Relaxed structures from a DFT study of the (32-52) twin boundary in WC-type WC

They can include metastable forms and reference structures, such as a clean host or a free molecule. Learned potentials proposed many of the starting structures, and made any amorphous part.

One form of the boundary (48 C and 48 W atoms), relaxed in r2SCAN:
96
Lattice="4.0651 0 0 0.2176 9.5657 0 0 0 26.3018" pbc="T T T"
C 4.041 3.172 0.084
W 4.094 5.343 0.455
C 1.129 8.81 0.673
W 0.966 1.414 0.995
C 2.057 4.906 1.154
W 2.117 7.068 1.554
C 3.006 0.962 1.721
W 3.043 3.148 2.031
C 4.152 6.628 2.261
C 1.019 2.704 2.736
W 4.221 8.791 2.671
W 1.063 4.875 3.113
C 2.171 8.336 3.397
W 2.02 0.947 3.676
C 3.083 4.441 3.801
W 3.153 6.578 4.236
C 0.07 0.531 4.454
W 4.061 2.682 4.63
C 1.117 6.12 4.961
C 2.011 2.301 5.24
W 1.202 8.284 5.385
W 2.067 4.344 5.771
C 3.27 7.69 6.014
C 4.083 3.887 6.339
W 1.137 1.116 6.658
W 4.153 5.932 6.904
C 3.207 1.41 7.469
W 3.386 8.874 7.687
C 2.214 5.453 7.757
W 2.306 3.283 8.308
C 1.38 9.35 8.464
W 1.339 7.236 8.815
C 0.266 3.664 9.067
W 0.18 1.555 9.339
C 3.383 7.672 9.493
W 3.308 5.472 9.803
C 2.223 1.993 10.074
W 2.38 9.403 10.428
C 1.282 5.936 10.553
W 1.23 3.761 10.939
C 0.129 0.286 11.138
W 0.293 7.681 11.469
C 3.272 4.207 11.637
W 3.204 2.031 12.028
C 2.324 8.124 12.193
W 2.279 5.953 12.523
C 1.177 2.476 12.735
W 1.117 0.312 13.101
C 0.242 6.394 13.235
W 0.189 4.222 13.606
C 3.153 0.756 13.824
W 3.316 8.152 14.146
C 2.226 4.66 14.305
W 2.166 2.497 14.705
C 1.277 8.603 14.872
W 1.24 6.418 15.182
C 0.131 2.937 15.412
W 0.062 0.775 15.821
C 3.264 6.861 15.887
W 3.22 4.69 16.264
C 2.112 1.23 16.548
W 2.263 8.619 16.827
C 1.2 5.125 16.951
W 1.129 2.988 17.387
C 4.213 9.035 17.605
W 0.222 6.884 17.781
C 3.166 3.446 18.112
C 2.271 7.264 18.391
W 3.081 1.281 18.535
W 2.215 5.222 18.922
C 1.012 1.876 19.165
C 0.2 5.678 19.49
W 3.146 8.45 19.809
W 0.13 3.634 20.055
C 1.076 8.155 20.62
W 0.897 0.692 20.838
C 2.068 4.112 20.908
W 1.976 6.283 21.459
C 2.903 0.216 21.615
W 2.944 2.329 21.966
C 4.017 5.902 22.218
W 4.103 8.011 22.49
C 0.9 1.894 22.643
W 0.975 4.094 22.954
C 2.059 7.573 23.225
W 1.903 0.163 23.578
C 3.001 3.63 23.703
W 3.053 5.805 24.089
C 4.154 9.28 24.289
W 3.99 1.885 24.62
C 1.011 5.359 24.788
W 1.079 7.535 25.179
C 1.959 1.441 25.344
W 2.004 3.612 25.673
C 3.106 7.09 25.886
W 3.165 9.253 26.252

One form of the boundary (46 C and 46 W atoms), relaxed in r2SCAN:
92
Lattice="4.0651 0 0 0.2176 9.5657 0 0 0 25.2151" pbc="T T T"
C 3.555 0.305 0.07
W 3.61 2.488 0.442
C 0.645 5.945 0.643
W 0.696 8.111 0.966
C 1.576 2.046 1.137
W 1.64 4.215 1.541
C 2.736 7.661 1.694
W 2.558 0.277 2.004
C 3.666 3.772 2.244
W 3.737 5.928 2.654
C 0.739 9.394 2.716
W 0.579 2.007 3.083
C 1.684 5.47 3.386
W 1.753 7.665 3.657
C 2.602 1.582 3.775
W 2.663 3.684 4.23
C 3.865 7.255 4.439
W 3.794 9.412 4.602
C 0.638 3.182 4.896
C 1.747 9.01 5.216
W 0.713 5.449 5.371
W 1.586 1.452 5.713
C 2.77 4.9 5.983
W 0.78 7.883 6.624
C 3.695 4.381 6.935
W 3.634 2.277 7.124
C 2.827 8.245 7.404
W 2.729 6.171 7.698
C 1.608 2.555 7.833
W 1.614 0.483 8.302
C 0.715 6.596 8.456
W 0.654 4.421 8.735
C 3.634 0.96 8.919
W 3.806 8.339 9.309
C 2.689 4.873 9.475
W 2.636 2.696 9.811
C 1.776 8.777 10.043
W 1.711 6.613 10.388
C 0.605 3.151 10.533
W 0.56 0.984 10.906
C 3.751 7.056 11.096
W 3.691 4.888 11.447
C 2.592 1.43 11.615
W 2.762 8.815 11.977
C 1.661 5.329 12.17
W 1.604 3.175 12.52
C 0.728 9.261 12.677
W 0.673 7.078 13.05
C 3.638 3.621 13.25
W 3.587 1.455 13.574
C 2.707 7.519 13.745
W 2.643 5.351 14.148
C 1.547 1.905 14.301
W 1.724 9.289 14.612
C 0.617 5.793 14.851
C 3.544 0.172 15.323
W 0.546 3.638 15.261
W 3.704 7.559 15.691
C 2.599 4.095 15.994
W 2.529 1.901 16.265
C 1.681 7.984 16.383
W 1.62 5.882 16.838
C 0.418 2.31 17.047
W 0.488 0.154 17.209
C 3.645 6.384 17.504
C 2.536 0.556 17.824
W 3.57 4.117 17.978
W 2.697 8.114 18.321
C 1.512 4.666 18.59
W 3.503 1.683 19.232
C 0.588 5.185 19.543
W 0.649 7.288 19.731
C 1.455 1.321 20.012
W 1.553 3.395 20.305
C 2.675 7.011 20.44
W 2.669 9.083 20.91
C 3.567 2.97 21.064
W 3.629 5.145 21.343
C 0.649 8.606 21.526
W 0.476 1.227 21.917
C 1.594 4.692 22.082
W 1.647 6.869 22.418
C 2.506 0.789 22.65
W 2.572 2.953 22.996
C 3.678 6.415 23.141
W 3.723 8.582 23.514
C 0.532 2.509 23.704
W 0.592 4.678 24.055
C 1.69 8.136 24.222
W 1.521 0.751 24.584
C 2.622 4.237 24.777
W 2.679 6.39 25.128

One form of the boundary (46 C and 46 W atoms), relaxed in r2SCAN:
92
Lattice="4.0651 0 0 0.2176 9.5657 0 0 0 25.249" pbc="T T T"
W 0.537 1.65 0.17
C 1.637 5.13 0.339
W 1.688 7.305 0.71
C 2.565 1.206 0.902
W 2.63 3.371 1.231
C 3.717 6.87 1.412
W 3.773 9.034 1.794
C 0.595 2.926 1.958
W 0.648 5.106 2.277
C 1.741 8.597 2.505
W 1.586 1.189 2.897
C 2.695 4.672 2.965
W 2.723 6.846 3.362
C 3.591 0.745 3.634
W 3.677 2.906 3.916
C 0.687 6.412 4.06
W 0.733 8.55 4.48
C 1.708 2.506 4.668
W 1.667 4.709 4.864
C 2.748 8.089 5.212
C 3.685 4.27 5.52
W 2.593 0.679 5.625
W 3.741 6.367 6.01
C 0.599 0.078 6.243
C 0.567 4.418 6.682
W 2.589 3.026 6.901
W 1.726 7.854 7.168
C 0.572 3.399 7.714
W 0.588 1.212 7.92
C 3.806 7.385 7.994
W 3.709 5.259 8.565
C 2.642 1.74 8.711
W 2.836 9.182 9.07
C 1.732 5.648 9.26
W 1.653 3.52 9.604
C 0.594 0.061 9.755
W 0.731 7.438 10.048
C 3.683 3.956 10.332
W 3.633 1.8 10.676
C 2.764 7.901 10.812
W 2.696 5.726 11.189
C 1.602 2.238 11.38
W 1.551 0.073 11.731
C 0.671 6.174 11.89
W 0.613 3.994 12.264
C 3.587 0.511 12.452
W 3.746 7.916 12.794
C 2.646 4.436 12.964
W 2.595 2.26 13.335
C 1.718 8.36 13.527
W 1.653 6.195 13.856
C 0.565 2.696 14.037
W 0.509 0.532 14.419
C 3.688 6.64 14.583
W 3.634 4.46 14.902
C 2.541 0.969 15.129
W 2.697 8.377 15.521
C 1.588 4.894 15.589
W 1.56 2.72 15.987
C 0.692 8.82 16.258
W 0.605 6.66 16.541
C 3.596 3.154 16.685
W 3.55 1.015 17.105
C 2.575 7.06 17.292
W 2.615 4.857 17.488
C 1.535 1.476 17.836
C 0.597 5.296 18.144
W 1.69 8.886 18.25
W 0.542 3.198 18.635
C 3.684 9.488 18.867
C 3.715 5.147 19.306
W 1.693 6.54 19.526
W 2.557 1.712 19.793
C 3.71 6.167 20.339
W 3.695 8.354 20.545
C 0.476 2.181 20.618
W 0.574 4.306 21.19
C 1.641 7.825 21.335
W 1.447 0.384 21.694
C 2.55 3.918 21.885
W 2.629 6.045 22.228
C 3.689 9.505 22.379
W 3.552 2.128 22.672
C 0.6 5.61 22.956
W 0.65 7.766 23.3
C 1.518 1.665 23.436
W 1.587 3.839 23.813
C 2.68 7.327 24.005
W 2.732 9.493 24.355
C 3.611 3.391 24.514
W 3.67 5.572 24.888
C 0.696 9.054 25.076

One form of the boundary (90 C and 90 W atoms), relaxed in r2SCAN:
180
Lattice="8.1301 0 0 -3.8474 9.5657 0 0 0 24.9586" pbc="T T T"
W 0.493 1.648 0.337
W 4.555 1.647 0.335
C 1.589 5.118 0.485
C 5.657 5.127 0.494
W -2.421 7.31 0.85
W 1.645 7.305 0.861
C 2.522 1.206 1.064
C 6.586 1.206 1.067
W 2.579 3.363 1.394
W 6.638 3.364 1.4
C -0.395 6.866 1.549
C 3.665 6.869 1.554
W 3.734 9.034 1.949
W -0.328 9.037 1.951
C 0.545 2.912 2.129
C 4.614 2.919 2.137
W 0.585 5.092 2.415
W 4.654 5.101 2.421
C -2.368 8.596 2.65
C 1.709 8.592 2.658
W 1.553 1.184 3.074
W 5.616 1.196 3.075
C 2.611 4.684 3.146
C -1.429 4.648 3.154
W -1.395 6.825 3.471
W 2.692 6.833 3.513
C 7.631 0.731 3.798
C 3.569 0.755 3.794
W -0.423 2.903 4.095
W 3.621 2.945 4.122
C 4.741 6.388 4.12
C 0.658 6.374 4.15
W -3.387 8.473 4.621
W 0.735 8.537 4.627
C 1.653 2.509 4.873
C 5.777 2.565 4.889
W 1.582 4.67 5.034
W 5.665 4.742 5.048
C -1.335 8.058 5.327
C 2.711 8.034 5.37
C 3.655 4.42 5.666
W 2.562 0.615 5.759
W 6.633 0.63 5.77
W -0.337 6.372 6.023
C 4.623 0.172 6.312
C -3.296 9.519 6.404
C 2.884 5.166 6.609
C -1.804 5.317 6.891
W 2.663 3.02 6.977
W 6.729 3.127 6.974
W 2.004 7.123 7.21
W -2.345 7.658 7.279
C 0.653 3.414 7.701
C 4.724 3.346 7.789
W 0.617 1.268 7.972
W 4.694 1.287 7.979
C -0.175 7.36 8.025
C 3.884 7.395 8.207
W 3.805 5.259 8.529
W -0.348 5.26 8.551
C 6.739 1.723 8.707
C 2.664 1.738 8.754
W -1.188 9.175 9.054
W 2.878 9.156 9.062
C 1.779 5.686 9.193
C 5.8 5.661 9.346
W 1.681 3.538 9.595
W 5.758 3.517 9.633
C 4.709 0.038 9.739
C 0.612 0.067 9.776
W 0.782 7.432 10.043
W 4.842 7.449 10.135
C -0.329 3.961 10.337
C 3.725 3.965 10.315
W -0.387 1.798 10.684
W 3.671 1.8 10.688
C -1.242 7.905 10.828
C 2.809 7.903 10.826
W -1.311 5.729 11.213
W 2.747 5.722 11.175
C 1.649 2.244 11.387
C 5.71 2.23 11.39
W 1.598 0.076 11.745
W 5.658 0.067 11.735
C 0.733 6.179 11.898
C 4.78 6.172 11.918
W 0.664 3.998 12.268
W 4.722 3.995 12.266
C 3.632 0.507 12.462
C 7.695 0.51 12.458
W -0.273 7.918 12.814
W 3.79 7.918 12.817
C -1.374 4.439 12.974
C 2.693 4.447 12.964
W 2.637 2.26 13.34
W 6.704 2.256 13.329
C -2.303 8.359 13.546
C 1.761 8.36 13.544
W -2.356 6.201 13.879
W 1.704 6.203 13.873
C 0.618 2.697 14.033
C 4.677 2.7 14.028
W 0.549 0.532 14.428
W 4.611 0.529 14.431
C -0.331 6.647 14.616
C 3.738 6.654 14.608
W -0.372 4.465 14.901
W 3.698 4.474 14.894
C 2.574 0.974 15.138
C 6.651 0.969 15.13
C 1.672 4.881 15.625
C 5.712 4.917 15.633
W -1.333 8.37 15.554
W 2.729 8.382 15.553
W 5.678 2.741 15.95
W 1.591 2.733 15.992
C -3.348 8.834 16.277
C 0.714 8.81 16.273
C -0.458 3.178 16.599
C 3.625 3.192 16.629
W 0.662 6.621 16.601
W 4.706 6.663 16.574
W 3.547 1.028 17.107
W 7.67 1.092 17.1
C -1.495 7.001 17.368
C 2.63 7.057 17.352
W -1.382 4.824 17.527
W 2.701 4.896 17.514
C 1.572 1.532 17.849
C 5.618 1.507 17.806
C 0.628 5.146 18.146
W -2.35 8.936 18.249
W 1.72 8.95 18.239
W 4.62 3.194 18.502
C -0.34 9.393 18.791
C 7.578 0.046 18.884
C 1.399 4.4 19.088
C 6.087 4.249 19.37
W -2.446 6.439 19.453
W 1.619 6.546 19.456
W 2.279 2.443 19.689
W 6.627 1.908 19.758
C 3.629 6.152 20.18
C -0.441 6.22 20.268
C 4.457 2.206 20.504
W -0.411 8.278 20.458
W 3.666 8.298 20.451
C 0.398 2.171 20.687
W 0.478 4.307 21.009
W 4.631 4.306 21.03
C -2.457 7.842 21.187
C 1.619 7.828 21.233
W 1.405 0.41 21.541
W 5.47 0.391 21.533
C 2.504 3.88 21.672
C -1.518 3.904 21.825
W -1.476 6.049 22.113
W 2.602 6.028 22.074
C -0.427 9.528 22.218
C 3.671 9.498 22.255
W 3.5 2.134 22.522
W -0.56 2.117 22.614
C 0.557 5.6 22.794
C 4.612 5.605 22.816
W 0.612 7.765 23.168
W 4.67 7.768 23.164
C 1.474 1.663 23.305
C 5.524 1.661 23.308
W 1.535 3.844 23.654
W 5.594 3.836 23.692
C -1.427 7.335 23.869
C 2.634 7.322 23.866
W -1.375 9.499 24.214
W 2.685 9.49 24.224
C -0.497 3.394 24.397
C 3.549 3.386 24.377
W -0.439 5.57 24.746
W 3.618 5.567 24.747
C -3.412 9.056 24.937
C 0.651 9.058 24.942

The cleaved cell (48 C and 48 W atoms), relaxed in r2SCAN:
96
Lattice="4.0651 0 0 0.2176 9.5657 0 0 0 39.3018" pbc="T T F"
W 3.422 9.004 7.051
C 2.015 5.456 7.182
W 2.181 3.519 7.47
C 1.356 9.394 7.542
W 1.32 7.25 7.927
C 0.166 3.62 8.13
W 0.128 1.542 8.482
C 3.354 7.669 8.626
W 3.282 5.475 8.961
C 2.184 2.015 9.166
W 2.353 9.422 9.551
C 1.266 5.941 9.715
W 1.197 3.755 10.065
C 0.099 0.31 10.27
W 0.276 7.689 10.606
C 3.237 4.217 10.772
W 3.166 2.042 11.156
C 2.304 8.14 11.319
W 2.252 5.964 11.667
C 1.142 2.484 11.866
W 1.086 0.324 12.232
C 0.213 6.405 12.372
W 0.156 4.231 12.742
C 3.119 0.768 12.954
W 3.288 8.163 13.28
C 2.194 4.669 13.442
W 2.134 2.507 13.839
C 1.245 8.615 14.004
W 1.21 6.429 14.319
C 0.098 2.95 14.545
W 0.03 0.786 14.956
C 3.233 6.875 15.021
W 3.188 4.701 15.401
C 2.08 1.241 15.681
W 2.232 8.63 15.961
C 1.167 5.137 16.087
W 1.097 2.999 16.523
C 4.181 9.048 16.739
W 0.19 6.895 16.918
C 3.133 3.458 17.246
C 2.239 7.277 17.527
W 3.049 1.293 17.67
W 2.183 5.233 18.057
C 0.979 1.887 18.299
C 0.169 5.688 18.626
W 3.111 8.461 18.944
W 0.094 3.645 19.191
C 1.039 8.166 19.755
W 0.861 0.703 19.973
C 2.032 4.121 20.045
W 1.937 6.29 20.595
C 2.865 0.226 20.751
W 2.907 2.339 21.103
C 3.976 5.909 21.355
W 4.063 8.019 21.623
C 0.86 1.905 21.782
W 0.936 4.1 22.092
C 2.02 7.582 22.359
W 1.863 0.172 22.711
C 2.961 3.637 22.845
W 3.013 5.811 23.225
C 4.112 9.291 23.42
W 3.951 1.896 23.76
C 0.97 5.364 23.928
W 1.037 7.541 24.306
C 1.916 1.455 24.482
W 1.967 3.619 24.821
C 3.064 7.095 25.015
W 3.122 9.267 25.374
C 4.001 3.18 25.544
W 4.053 5.343 25.898
C 1.088 8.826 26.088
W 0.927 1.431 26.439
C 2.023 4.901 26.612
W 2.072 7.07 26.975
C 2.959 0.987 27.153
W 3.017 3.157 27.513
C 4.103 6.626 27.69
W 4.16 8.801 28.041
C 0.978 2.716 28.237
W 1.035 4.878 28.572
C 2.122 8.355 28.761
W 1.986 0.967 29.112
C 3.065 4.423 29.293
W 3.102 6.623 29.643
C 3.997 0.516 29.814
W 4.088 2.688 30.225
C 1.074 6.171 30.407
W 1.125 8.381 30.727
C 2.123 2.232 30.845
W 2.086 4.402 31.227
C 3.184 7.941 31.378
W 2.959 0.445 31.777
C 4.114 4.132 31.851
W 4.05 6.078 32.159
C 0.875 0.436 32.251

The cleaved cell (48 C and 48 W atoms, net moment 0.8 μB), relaxed in r2SCAN:
96
Lattice="4.0651 0 0 0.2176 9.5657 0 0 0 39.3018" pbc="T T F"
C 0.976 3.345 6.891
W 1.113 1.433 7.167
C 4.104 7.174 7.397
W 0.304 5.155 7.69
C 3.185 1.437 7.801
W 3.406 8.915 8.184
C 2.303 5.395 8.448
W 2.235 3.311 8.698
C 1.348 9.364 8.887
W 1.314 7.22 9.233
C 0.221 3.747 9.443
W 0.159 1.559 9.779
C 3.362 7.678 9.981
W 3.302 5.494 10.331
C 2.201 2.027 10.488
W 2.354 9.417 10.855
C 1.277 5.948 11.032
W 1.209 3.768 11.399
C 0.112 0.296 11.575
W 0.279 7.7 11.929
C 3.243 4.21 12.11
W 3.186 2.044 12.466
C 2.306 8.141 12.643
W 2.257 5.967 12.993
C 1.154 2.485 13.183
W 1.099 0.326 13.547
C 0.221 6.409 13.697
W 0.169 4.232 14.066
C 3.134 0.772 14.269
W 3.298 8.167 14.601
C 2.207 4.67 14.767
W 2.146 2.508 15.16
C 1.257 8.618 15.325
W 1.219 6.434 15.641
C 0.11 2.951 15.868
W 0.042 0.789 16.274
C 3.243 6.877 16.344
W 3.199 4.704 16.722
C 2.091 1.244 17.001
W 2.243 8.634 17.282
C 1.179 5.139 17.409
W 1.109 3.002 17.843
C 4.192 9.05 18.06
W 0.201 6.899 18.239
C 3.145 3.46 18.568
C 2.251 7.281 18.848
W 3.06 1.296 18.99
W 2.195 5.238 19.379
C 0.99 1.891 19.619
C 0.179 5.693 19.947
W 3.125 8.467 20.265
W 0.107 3.649 20.51
C 1.054 8.174 21.074
W 0.878 0.71 21.294
C 2.045 4.128 21.367
W 1.955 6.299 21.915
C 2.882 0.234 22.072
W 2.923 2.348 22.425
C 3.993 5.919 22.675
W 4.08 8.029 22.944
C 0.877 1.915 23.103
W 0.953 4.111 23.413
C 2.037 7.594 23.681
W 1.881 0.184 24.033
C 2.978 3.65 24.165
W 3.031 5.824 24.545
C 4.131 9.304 24.742
W 3.97 1.907 25.081
C 0.988 5.377 25.25
W 1.056 7.554 25.629
C 1.936 1.468 25.804
W 1.985 3.633 26.139
C 3.084 7.113 26.336
W 3.142 9.282 26.696
C 4.019 3.194 26.86
W 4.07 5.357 27.22
C 1.109 8.838 27.413
W 0.947 1.446 27.763
C 2.038 4.914 27.935
W 2.092 7.087 28.29
C 2.973 1.007 28.484
W 3.034 3.169 28.817
C 4.119 6.64 29.008
W 4.187 8.827 29.361
C 0.994 2.718 29.538
W 1.053 4.905 29.896
C 2.145 8.372 30.117
W 2.003 0.983 30.471
C 3.084 4.457 30.654
W 3.166 6.642 30.971
C 4.055 0.498 31.142
W 4.077 2.694 31.486
C 1.16 6.217 31.673
W 1.046 8.311 31.894
C 2.038 2.404 32.111
W 1.99 4.366 32.41
